Relaxed crystal structures

FeCoRhSbAs4 (P63mc), relaxed in r2SCAN+rVV10:
{"group": "P6_3mc", "cell": {"a": 3.929, "c": 21.776}, "sites": [["Fe", "2a", 0, 0, 0], ["Co", "2a", 0, 0, 0.1093], ["Rh", "2b", "1/3", "2/3", 0.3362], ["Sb", "2b", "1/3", "2/3", 0.7744], ["As", "2a", 0, 0, 0.3832], ["As", "2b", "1/3", "2/3", 0.0636], ["As", "2b", "1/3", "2/3", 0.4602], ["As", "2b", "1/3", "2/3", 0.6532]]}

FeCoRhSbAs4 (Cmc21), relaxed in r2SCAN+rVV10:
{"group": "Cmc2_1", "cell": {"a": 3.565, "b": 30.281, "c": 5.048}, "sites": [["Fe", "4a", 0, -0.0008, 0], ["Co", "4a", 0, 0.5977, 0.0177], ["Rh", "4a", 0, 0.1931, 0.5263], ["Sb", "4a", 0, 0.7252, 0.2032], ["As", "4a", 0, 0.5333, 0.2506], ["As", "4a", 0, 0.0739, 0.7297], ["As", "4a", 0, 0.1221, 0.3002], ["As", "4a", 0, 0.6665, 0.8206]]}

FeCoRhSbAs4 (P21/c), relaxed in r2SCAN+rVV10:
{"group": "P2_1/c", "cell": {"a": 15.309, "b": 6.16, "c": 6.166, "beta": 103.65}, "sites": [["Rh", "4e", 0.1134, -0.0055, 0.2411], ["Sb", "4e", 0.0577, 0.3715, 0.333], ["As", "4e", 0.1405, 0.6357, 0.1177], ["Co", "4e", 0.2751, 1.001, 0.5689], ["As", "4e", 0.2577, 0.3623, 0.7038], ["As", "4e", 0.3118, 0.6389, 0.4596], ["As", "4e", 0.4341, 0.0434, 0.6559], ["Fe", "4e", 0.4752, 0.6878, 0.4908]]}

CoRhSbAs3 (P21/c), no spin, relaxed in r2SCAN+rVV10:
{"group": "P2_1/c", "cell": {"a": 12.296, "b": 6.119, "c": 6.197, "beta": 115.78}, "sites": [["Rh", "4e", 0.1516, -0.0062, 0.3051], ["Sb", "4e", 0.078, 0.3732, 0.3655], ["As", "4e", 0.1907, 0.6348, 0.197], ["Co", "4e", 0.373, 1.0046, 0.726], ["As", "4e", 0.342, 0.3644, 0.8417], ["As", "4e", 0.4252, 0.6306, 0.6404]]}

FeCoRhSbAs4 (Pc), relaxed in r2SCAN+rVV10:
{"group": "Pc", "cell": {"a": 6.755, "b": 30.985, "c": 6.172, "beta": 123.62}, "sites": [["Fe", "2a", 0, 0.052, 0], ["Fe", "2a", 0.5042, 0.053, -0.0076], ["Fe", "2a", 0.2681, 0.0538, 0.5012], ["Fe", "2a", 0.7443, 0.0547, 0.5082], ["As", "2a", 0.3714, 0.0903, 0.231], ["As", "2a", 0.8849, 0.0868, 0.2681], ["As", "2a", 0.6291, 0.0132, 0.7508], ["As", "2a", 0.1261, 0.0157, 0.7435], ["Co", "2a", 0.2934, 0.1559, 0.0116], ["Rh", "2a", 0.7388, 0.1544, 0.0333], ["Sb", "2a", 0.1769, 0.1794, 0.3112], ["As", "2a", 0.6697, 0.1821, 0.3563], ["As", "2a", 0.8791, 0.1278, 0.7452], ["As", "2a", 0.3508, 0.1237, 0.7067], ["Rh", "2a", 0.303, 0.2539, 0.5259], ["Co", "2a", 0.746, 0.2516, 0.5504], ["Sb", "2a", 0.8599, 0.2778, 0.2502], ["As", "2a", 0.3677, 0.2797, 0.1969], ["As", "2a", 0.1699, 0.2273, 0.8195], ["As", "2a", 0.6816, 0.2256, 0.8554], ["Co", "2a", 0.2946, 0.3501, 0.0111], ["Rh", "2a", 0.7376, 0.3528, 0.0382], ["Sb", "2a", 0.1801, 0.3774, 0.3114], ["As", "2a", 0.6728, 0.3771, 0.3669], ["As", "2a", 0.8703, 0.325, 0.7446], ["As", "2a", 0.3588, 0.3251, 0.705], ["Rh", "2a", 0.3057, 0.4525, 0.5271], ["Co", "2a", 0.7438, 0.4466, 0.5482], ["Sb", "2a", 0.8624, 0.4786, 0.2523], ["As", "2a", 0.3738, 0.4736, 0.1979], ["As", "2a", 0.1699, 0.4229, 0.8153], ["As", "2a", 0.6828, 0.4243, 0.8613]]}

FeCoRhSbAs4 (P1), relaxed in r2SCAN+rVV10:
{"group": "P1", "cell": {"a": 6.187, "b": 6.215, "c": 30.566, "alpha": 89.72, "beta": 89.73, "gamma": 64.82}, "sites": [["Fe", "1a", 0, 0, 0], ["Fe", "1a", 0.0003, 0.5116, 0.8996], ["Fe", "1a", 0.251, 0.7624, 0.9214], ["Fe", "1a", 0.2559, 0.266, 0.0228], ["Fe", "1a", 0.4876, 0.5101, 0.9989], ["Fe", "1a", 0.5083, 0.0162, 0.9009], ["Fe", "1a", 0.7478, 0.2576, 0.921], ["Fe", "1a", 0.7599, 0.7704, 0.0228], ["Co", "1a", 0.2861, 0.7193, 0.7165], ["Co", "1a", 0.2946, 0.2246, 0.2198], ["Co", "1a", 0.3043, 0.7283, 0.5194], ["Co", "1a", 0.3062, 0.2299, 0.417], ["Co", "1a", 0.7205, 0.3063, 0.7161], ["Co", "1a", 0.7272, 0.8171, 0.2205], ["Co", "1a", 0.7325, 0.3193, 0.5171], ["Co", "1a", 0.7339, 0.8212, 0.4194], ["Rh", "1a", 0.2578, 0.2346, 0.8146], ["Rh", "1a", 0.2827, 0.7382, 0.1219], ["Rh", "1a", 0.2868, 0.2353, 0.6154], ["Rh", "1a", 0.2911, 0.739, 0.3209], ["Rh", "1a", 0.7272, 0.7724, 0.8172], ["Rh", "1a", 0.7315, 0.2995, 0.1199], ["Rh", "1a", 0.7354, 0.8017, 0.6188], ["Rh", "1a", 0.7394, 0.3069, 0.3175], ["Sb", "1a", 0.1532, 0.1465, 0.691], ["Sb", "1a", 0.1614, 0.6528, 0.2447], ["Sb", "1a", 0.1702, 0.1559, 0.4917], ["Sb", "1a", 0.1715, 0.6572, 0.4443], ["Sb", "1a", 0.8531, 0.8764, 0.7412], ["Sb", "1a", 0.8609, 0.3891, 0.1953], ["Sb", "1a", 0.8665, 0.8903, 0.5424], ["Sb", "1a", 0.8693, 0.3936, 0.3935], ["As", "1a", 0.1056, 0.1114, 0.8797], ["As", "1a", 0.1517, 0.655, 0.8408], ["As", "1a", 0.1578, 0.1607, 0.0942], ["As", "1a", 0.1598, 0.6624, 0.0499], ["As", "1a", 0.1672, 0.6543, 0.6434], ["As", "1a", 0.1723, 0.1584, 0.2925], ["As", "1a", 0.3414, 0.3598, 0.9458], ["As", "1a", 0.3426, 0.8373, 0.7856], ["As", "1a", 0.3466, 0.338, 0.148], ["As", "1a", 0.3518, 0.3482, 0.7428], ["As", "1a", 0.3542, 0.8383, 0.59], ["As", "1a", 0.3572, 0.3411, 0.3459], ["As", "1a", 0.3632, 0.855, 0.1935], ["As", "1a", 0.3685, 0.3568, 0.544], ["As", "1a", 0.3715, 0.8597, 0.392], ["As", "1a", 0.3988, 0.9067, 0.9813], ["As", "1a", 0.6002, 0.6152, 0.8804], ["As", "1a", 0.652, 0.6773, 0.6898], ["As", "1a", 0.6561, 0.1735, 0.0483], ["As", "1a", 0.6588, 0.1869, 0.2462], ["As", "1a", 0.6596, 0.1753, 0.8416], ["As", "1a", 0.6653, 0.6935, 0.4893], ["As", "1a", 0.6666, 0.1948, 0.4467], ["As", "1a", 0.6688, 0.1995, 0.6438], ["As", "1a", 0.6724, 0.6903, 0.0937], ["As", "1a", 0.6733, 0.7055, 0.2921], ["As", "1a", 0.843, 0.3689, 0.7863], ["As", "1a", 0.851, 0.8791, 0.1475], ["As", "1a", 0.8516, 0.8534, 0.9462], ["As", "1a", 0.855, 0.3836, 0.59], ["As", "1a", 0.8582, 0.8874, 0.3459], ["As", "1a", 0.8919, 0.4049, 0.9823]]}

FeCoRhSbAs4 (Cc), relaxed in r2SCAN+rVV10:
{"group": "Cc", "cell": {"a": 72.316, "b": 6.132, "c": 6.185, "beta": 101.99}, "sites": [["Fe", "4a", 0, 0.2576, 0], ["Fe", "4a", 0.0616, 0.2559, 0.1666], ["Fe", "4a", 0.0837, 0.2502, -0.1033], ["Rh", "4a", 0.1237, 0.2459, 0.3071], ["Rh", "4a", 0.1593, 0.2491, -0.3722], ["Co", "4a", 0.2028, 0.2372, 0.0807], ["Co", "4a", 0.2365, 0.2586, 0.3901], ["Rh", "4a", 0.2828, 0.2436, -0.1531], ["Co", "4a", 0.3176, 0.2643, 0.1616], ["Rh", "4a", 0.3613, 0.251, -0.3907], ["Rh", "4a", 0.3964, 0.2485, -0.0649], ["Co", "4a", 0.4399, 0.2372, 0.3899], ["Co", "4a", 0.4759, 0.2535, -0.247], ["Fe", "4a", 0.5189, 0.247, 0.2127], ["Fe", "4a", 0.5409, 0.2502, -0.0569], ["As", "4a", 0.115, 0.6141, 0.4149], ["As", "4a", 0.1544, 0.3772, 0.2474], ["Sb", "4a", 0.194, 0.6157, 0.1877], ["As", "4a", 0.2316, 0.3909, 0.0321], ["Sb", "4a", 0.2711, 0.3767, 0.4435], ["As", "4a", 0.3127, 0.6047, 0.3028], ["As", "4a", 0.351, 0.3769, 0.2145], ["As", "4a", 0.3918, 0.3787, 0.555], ["Sb", "4a", 0.4312, 0.3815, -0.0051], ["As", "4a", 0.1293, 0.1253, 0.6917], ["As", "4a", 0.1698, -0.1219, 0.5244], ["As", "4a", 0.2083, 0.1068, 0.4394], ["Sb", "4a", 0.247, 0.1158, 0.7865], ["As", "4a", 0.289, -0.1167, 0.7199], ["Sb", "4a", 0.3267, 0.1147, 0.5561], ["As", "4a", 0.3661, -0.1207, 0.4901], ["As", "4a", 0.4069, -0.1229, 0.8318], ["As", "4a", 0.4462, 0.1024, 0.7525], ["As", "4a", 0.4689, 0.3984, 0.3841], ["As", "4a", 0.5078, 0.5893, 0.3611], ["As", "4a", 0.5508, 0.4122, 0.3049], ["As", "4a", 0.5917, 0.5888, 0.2695], ["As", "4a", 0.9856, 0.5939, 0.1257], ["As", "4a", 0.0307, 0.4158, 0.0779], ["As", "4a", 0.0743, 0.4072, 0.5282]]}

CoRhSbAs3 (P-1), no spin, relaxed in r2SCAN+rVV10:
{"group": "P-1", "cell": {"a": 6.583, "b": 6.081, "c": 6.185, "alpha": 90.83, "beta": 122.68, "gamma": 90.06}, "sites": [["Rh", "2i", 0.2753, -0.0091, -0.0093], ["As", "2i", 0.1594, 0.1342, 0.295], ["As", "2i", 0.6599, 0.1373, 0.344], ["Co", "2i", 0.2843, 0.5016, 0.4868], ["Sb", "2i", 0.8504, 0.6269, 0.2204], ["As", "2i", 0.3519, 0.6319, 0.1854]]}

FeCoRhSbAs4 (Cc), relaxed in r2SCAN+rVV10:
{"group": "Cc", "cell": {"a": 16.183, "b": 6.3, "c": 6.155, "beta": 119.97}, "sites": [["Rh", "4a", 0.76, 0.2376, 0], ["Co", "4a", 0.942, 0.2516, -0.0043], ["Fe", "4a", 0.5624, 0.245, -0.0094], ["As", "4a", 0.302, 0.3897, 0.1935], ["Sb", "4a", 0.7156, 0.3843, 0.3246], ["As", "4a", 0.5024, 0.4284, 0.2442], ["As", "4a", 0.9121, 0.41, 0.3025], ["As", "4a", 0.0983, 0.4148, 0.2038]]}

FeCoRhSbAs4 (P1), relaxed in r2SCAN+rVV10:
{"group": "P1", "cell": {"a": 36.239, "b": 6.091, "c": 6.22, "alpha": 90.02, "beta": 103.82, "gamma": 84.69}, "sites": [["Fe", "1a", 0, 0.2888, 0], ["Fe", "1a", 0.0009, 0.7776, 0.503], ["Fe", "1a", 0.0383, 0.6664, 0.1898], ["Fe", "1a", 0.0392, 0.1687, 0.6878], ["Fe", "1a", 0.0804, 0.738, 0.888], ["Fe", "1a", 0.0817, 0.238, 0.3854], ["Fe", "1a", 0.1195, 0.1251, 0.0698], ["Fe", "1a", 0.12, 0.6195, 0.5745], ["Fe", "1a", 0.1627, 0.1766, 0.7629], ["Fe", "1a", 0.1633, 0.6785, 0.2718], ["Co", "1a", 0.9586, 0.737, 0.8074], ["Co", "1a", 0.9586, 0.2246, 0.3075], ["Co", "1a", 0.3316, 0.0738, 0.6109], ["Co", "1a", 0.332, 0.5899, 0.1107], ["Co", "1a", 0.3997, 0.0572, -0.068], ["Co", "1a", 0.3997, 0.5316, 0.4322], ["Co", "1a", 0.6471, 0.8957, 0.2037], ["Co", "1a", 0.647, 0.4207, 0.7037], ["Co", "1a", 0.7158, 0.8829, 0.5246], ["Co", "1a", 0.7158, 0.3577, 0.0243], ["Rh", "1a", 0.2387, 0.1378, 0.1342], ["Rh", "1a", 0.2382, 0.6272, 0.6342], ["Rh", "1a", 0.488, -0.003, 0.399], ["Rh", "1a", 0.488, 0.4946, 0.8991], ["Rh", "1a", 0.5588, 0.9556, 0.7375], ["Rh", "1a", 0.5588, 0.458, 0.2376], ["Rh", "1a", 0.8041, 0.8225, 0.9915], ["Rh", "1a", 0.8037, 0.3209, 0.492], ["Rh", "1a", 0.8752, 0.7849, 0.3296], ["Rh", "1a", 0.8755, 0.2803, 0.829], ["Sb", "1a", 0.3109, 0.2268, 0.211], ["Sb", "1a", 0.3106, 0.4606, 0.7105], ["Sb", "1a", 0.6288, 0.2839, 0.3072], ["Sb", "1a", 0.6288, 0.0526, 0.8073], ["Sb", "1a", 0.2618, 0.997, 0.5448], ["Sb", "1a", 0.2623, 0.7409, 0.0425], ["Sb", "1a", 0.4177, 0.9008, 0.3284], ["Sb", "1a", 0.4178, 0.6682, 0.8283], ["Sb", "1a", 0.7339, 0.7258, 0.9206], ["Sb", "1a", 0.7336, 0.495, 0.4201], ["As", "1a", 0.2243, 0.5028, 0.2568], ["As", "1a", 0.2241, 0.278, 0.7545], ["As", "1a", 0.3889, 0.4073, 0.0726], ["As", "1a", 0.3888, 0.1934, 0.5726], ["As", "1a", 0.4668, 0.1342, -0.0001], ["As", "1a", 0.4668, 0.3808, 0.4999], ["As", "1a", 0.5493, 0.0904, 0.3562], ["As", "1a", 0.5493, 0.3337, 0.8562], ["As", "1a", 0.7047, 0.0174, 0.1649], ["As", "1a", 0.7047, 0.2352, 0.665], ["As", "1a", 0.7828, 0.206, 0.0919], ["As", "1a", 0.7828, 0.9606, 0.5926], ["As", "1a", 0.8645, 0.1644, 0.4463], ["As", "1a", 0.8652, 0.9131, 0.9452], ["As", "1a", 0.3418, 0.7174, 0.4699], ["As", "1a", 0.3419, 0.9354, -0.0297], ["As", "1a", 0.4972, 0.8624, 0.78], ["As", "1a", 0.4972, 0.6189, 0.2799], ["As", "1a", 0.5798, 0.5719, 0.6362], ["As", "1a", 0.5798, 0.8185, 0.1362], ["As", "1a", 0.6579, 0.7611, 0.5627], ["As", "1a", 0.6579, 0.5433, 0.0626], ["As", "1a", 0.8136, 0.689, 0.3731], ["As", "1a", 0.8139, 0.4434, 0.873], ["As", "1a", 0.895, 0.6397, 0.7269], ["As", "1a", 0.8951, 0.3999, 0.2261], ["As", "1a", 0.9382, 0.9119, 0.4353], ["As", "1a", 0.9424, 0.1022, 0.9341], ["As", "1a", 0.0229, 0.0506, 0.3163], ["As", "1a", 0.0151, 0.9079, 0.8747], ["As", "1a", 0.0966, 0.8576, 0.2582], ["As", "1a", 0.104, 0.0003, 0.7], ["As", "1a", 0.1814, 0.9783, 0.1173], ["As", "1a", 0.1765, 0.8139, 0.6396], ["As", "1a", 0.9732, 0.5838, 0.1737], ["As", "1a", 0.9793, 0.421, 0.6299], ["As", "1a", 0.0639, 0.3811, 0.008], ["As", "1a", 0.0558, 0.524, 0.5689], ["As", "1a", 0.146, 0.3275, 0.3947], ["As", "1a", 0.1392, 0.4872, -0.0548]]}

FeCoRhSbAs4 (P21/c), relaxed in r2SCAN+rVV10:
{"group": "P2_1/c", "cell": {"a": 29.176, "b": 5.262, "c": 6.899, "beta": 94.64}, "sites": [["Fe", "4e", 0.048, 0.0034, 0.4386], ["Fe", "4e", 0.1421, 0.5121, 0.1811], ["Co", "4e", 0.0554, 0.5025, 0.3605], ["Co", "4e", 0.4587, 0.0104, 0.0863], ["Rh", "4e", 0.2572, 0.5079, 0.9641], ["Rh", "4e", 0.3469, 0.0074, 0.2982], ["Sb", "4e", 0.1862, 0.1977, 0.9721], ["Sb", "4e", 0.4174, 0.6925, 0.2929], ["As", "4e", 0.0163, 0.7013, 0.633], ["As", "4e", 0.0867, 0.1915, 0.1602], ["As", "4e", 0.1181, 0.7131, 0.9012], ["As", "4e", 0.2128, 0.7159, 0.6784], ["As", "4e", 0.2884, 0.1718, 0.7707], ["As", "4e", 0.3155, 0.671, 0.4918], ["As", "4e", 0.3914, 0.2148, 0.585], ["As", "4e", 0.4875, 0.1816, 0.3884]]}
